Relaxed structures: SrZnB2O5

One point defect at a time was put into SrZnB2O5: B vacancy; B interstitial; Zn interstitial. The perfect cell has 27 atoms. Its lattice was held, and the atoms relaxed.

SrZnB2O5 (C2), relaxed in PBEsol (GPAW):
{"group": "C2", "cell": {"a": 6.186, "b": 9.053, "c": 3.82, "beta": 98.41}, "sites": [["B", "4c", 0.1794, 0.7079, 0.3695], ["O", "2b", 0, 0.7751, 0.5], ["O", "4c", 0.1991, 0.2962, 0.8152], ["O", "4c", 0.2281, 0.5617, 0.4217], ["Sr", "2a", 0, 0.0022, 0], ["Zn", "2b", 0, 0.4197, 0.5]]}

A neutral B vacancy in SrZnB2O5 (C2), 27-atom cell, spin-polarized, relaxed in r2SCAN (VASP):
26
Lattice="-5.6827 0 -3.7939 -3.6611 -4.5424 3.7568 -3.6611 4.5424 3.7568" pbc="T T T"
O -4.361 0.555 -1.497
O -8.149 -2.027 -0.757
Sr -9.316 -4.322 0.043
Sr -6.309 -0.228 0.08
O -4.098 -1.691 0.453
O -7.743 2.683 0.684
B -8.564 1.813 1.327
B -2.094 1.765 1.448
O -8.268 0.498 1.471
O -1.913 0.455 1.744
O -3.275 2.436 1.773
O -6.643 -2.009 1.933
O -9.73 2.4 1.887
Zn -9.637 -0.81 2.01
Zn -3.469 -0.686 2.109
O -11.134 0.445 2.087
Zn -6.857 3.636 2.108
O -4.879 0.68 2.239
B -4.515 2.004 2.243
B -10.905 1.768 2.315
B -7.727 -2.628 2.44
O -5.247 3.027 2.77
O -8.654 -1.929 3.224
Sr -6.697 -0.308 3.7
O -4.823 -2.054 4.534
O -8.086 1.595 4.578

A neutral B vacancy in SrZnB2O5 (C2), 27-atom cell, spin-polarized, relaxed in PBEsol (GPAW):
26
Lattice="-5.6276 0 -3.778 -3.6511 -4.5267 3.7791 -3.6511 4.5267 3.7791" pbc="T T T"
O -4.343 0.559 -1.458
O -8.103 -2.03 -0.72
Sr -9.238 -4.302 0.099
Sr -6.272 -0.258 0.11
O -4.057 -1.658 0.455
O -7.691 2.693 0.728
B -8.516 1.806 1.351
O -8.224 0.483 1.452
B -2.076 1.752 1.46
O -1.885 0.441 1.762
O -3.254 2.429 1.787
O -9.677 2.388 1.933
O -6.588 -2.004 1.966
Zn -9.578 -0.806 2.041
Zn -3.45 -0.675 2.124
O -11.083 0.425 2.144
Zn -6.853 3.603 2.209
O -4.869 0.673 2.265
B -4.494 1.999 2.269
B -10.848 1.75 2.364
B -7.681 -2.612 2.486
O -5.209 3.028 2.812
O -8.589 -1.888 3.27
Sr -6.663 -0.306 3.742
O -8.045 1.609 4.546
O -4.799 -2.055 4.551

A neutral B interstitial in SrZnB2O5 (C2), 27-atom cell, spin-polarized, relaxed in r2SCAN (VASP):
28
Lattice="-5.6827 0 -3.7939 -3.6611 -4.5424 3.7568 -3.6611 4.5424 3.7568" pbc="T T T"
O -7.456 0.863 -1.859
O -7.962 -1.728 -0.74
Sr -6.079 0.084 -0.089
O -7.591 2.814 0.543
B -5.254 -2.853 1.149
B -8.421 1.98 1.226
O -8.15 0.66 1.367
O -6.316 -2.039 1.564
B -2.239 2.072 1.601
O -8.098 -3.679 1.662
Zn -3.075 -0.54 1.704
Zn -9.607 -0.586 1.78
O -9.607 2.574 1.78
Zn -6.796 4.002 1.894
B -7.631 -2.47 1.997
O -3.555 2.503 2.033
O -4.757 0.407 2.058
O -11.064 0.66 2.193
B -10.793 1.98 2.335
B -4.617 1.689 2.449
O -8.352 -1.671 2.81
O -5.581 2.17 3.311
Sr -3.792 -4.459 3.686
Sr -6.766 -0.085 3.677
B -6.766 2.978 3.677
O -7.951 2.17 4.043
O -5.18 -1.671 4.544
O -8.775 0.407 5.296

A neutral B interstitial in SrZnB2O5 (C2), 27-atom cell, spin-polarized, relaxed in PBEsol (GPAW):
28
Lattice="-5.6276 0 -3.778 -3.6511 -4.5267 3.7791 -3.6511 4.5267 3.7791" pbc="T T T"
O -7.376 0.857 -1.847
O -7.905 -1.706 -0.7
Sr -6.046 0.075 -0.065
O -7.54 2.821 0.567
B -5.226 -2.856 1.173
B -8.364 1.985 1.262
O -8.086 0.66 1.396
O -6.28 -2.029 1.589
B -2.226 2.072 1.612
O -8.069 -3.67 1.714
Zn -3.051 -0.538 1.696
Zn -9.548 -0.565 1.823
O -9.548 2.578 1.823
Zn -6.766 3.989 1.949
B -7.591 -2.455 2.033
O -4.738 0.389 2.072
O -3.537 2.497 2.056
O -11.01 0.66 2.25
B -10.731 1.985 2.384
B -4.59 1.671 2.472
O -8.306 -1.65 2.854
O -5.554 2.144 3.347
Sr -3.771 -4.452 3.71
Sr -6.734 -0.083 3.712
B -6.734 2.944 3.712
O -7.914 2.144 4.077
O -5.162 -1.65 4.57
O -8.73 0.389 5.352

A neutral Zn interstitial in SrZnB2O5 (C2), 27-atom cell, relaxed in r2SCAN (VASP):
28
Lattice="-5.6827 0 -3.7939 -3.6611 -4.5424 3.7568 -3.6611 4.5424 3.7568" pbc="T T T"
O -4.022 0.288 -1.857
O -7.953 -1.846 -0.746
Sr -6.197 0.208 0.017
O -4.468 -1.482 0.844
O -8.653 0.381 0.822
B -5.274 -2.524 1.251
B -8.516 1.632 1.344
O -7.244 2.132 1.438
B -2.171 1.894 1.453
O -6.52 -2.105 1.743
O -1.902 0.588 1.67
Zn -10.012 -0.576 1.926
O -9.543 2.393 1.912
B -10.9 1.994 2.094
O -3.216 2.568 2.113
B -7.469 -2.965 2.379
O -4.892 0.809 2.365
Zn -3.43 -0.432 2.516
B -4.488 2.096 2.542
Zn -7.052 3.243 3.052
O -5.19 3.079 3.151
O -8.139 -2.488 3.413
Sr -3.703 -4.068 3.56
Sr -6.856 -0.281 3.574
Zn -10.054 -0.554 4.231
O -5.035 -1.9 4.376
O -8.59 0.722 5.03
O -5.717 0.888 5.309

A neutral Zn interstitial in SrZnB2O5 (C2), 27-atom cell, relaxed in PBEsol (GPAW):
28
Lattice="-5.6276 0 -3.778 -3.6511 -4.5267 3.7791 -3.6511 4.5267 3.7791" pbc="T T T"
O -4 0.288 -1.868
O -7.901 -1.843 -0.703
Sr -6.155 0.224 0.048
O -4.44 -1.461 0.843
O -8.588 0.37 0.86
B -5.244 -2.508 1.263
B -8.46 1.629 1.375
O -7.187 2.147 1.432
B -2.161 1.884 1.475
O -1.884 0.575 1.69
O -6.482 -2.083 1.774
Zn -9.94 -0.577 1.967
O -9.479 2.381 1.973
O -3.203 2.562 2.141
B -10.833 1.979 2.156
B -7.42 -2.957 2.412
O -4.884 0.798 2.404
Zn -3.414 -0.434 2.51
B -4.47 2.088 2.581
Zn -7.026 3.23 3.065
O -5.167 3.075 3.201
O -8.076 -2.495 3.469
Sr -3.703 -4.033 3.578
Sr -6.824 -0.297 3.625
Zn -10.008 -0.552 4.268
O -5.018 -1.899 4.407
O -8.546 0.719 5.066
O -5.713 0.869 5.357
